Relaxed crystal structures

LaPu2O6 (Immm), relaxed in r2SCAN:
{"group": "Immm", "cell": {"a": 3.897, "b": 5.477, "c": 11.382}, "sites": [["La", "2a", 0, 0, 0], ["Pu", "4i", 0, 0, 0.3327], ["O", "4h", 0, 0.2277, 0.5], ["O", "8l", 0, 0.2619, 0.176]]}

LaPu2O6 (P-3m1), relaxed in r2SCAN:
{"group": "P-3m1", "cell": {"a": 3.89, "c": 9.321}, "sites": [["La", "1a", 0, 0, 0], ["Pu", "2d", "1/3", "2/3", 0.3384], ["O", "2c", 0, 0, 0.2767], ["O", "2d", "1/3", "2/3", 0.1073], ["O", "2d", "1/3", "2/3", 0.5794]]}

Cr2VO6 (P42/mnm), relaxed in r2SCAN:
{"group": "P4_2/mnm", "cell": {"a": 4.465, "c": 8.638}, "sites": [["Cr", "4e", 0, 0, 0.3337], ["V", "2a", 0, 0, 0], ["O", "4f", 0.3026, 0.3026, 0], ["O", "8j", 0.3038, 0.3038, 0.3388]]}

Al2IrO6 (Pnnm), relaxed in r2SCAN:
{"group": "Pnnm", "cell": {"a": 4.405, "b": 4.916, "c": 8.254}, "sites": [["Al", "4e", 0, 0, 0.1905], ["Ir", "2c", 0, 0.5, 0], ["O", "4g", 0.2039, 0.1637, 0], ["O", "8h", 0.2361, 0.6742, 0.1699]]}
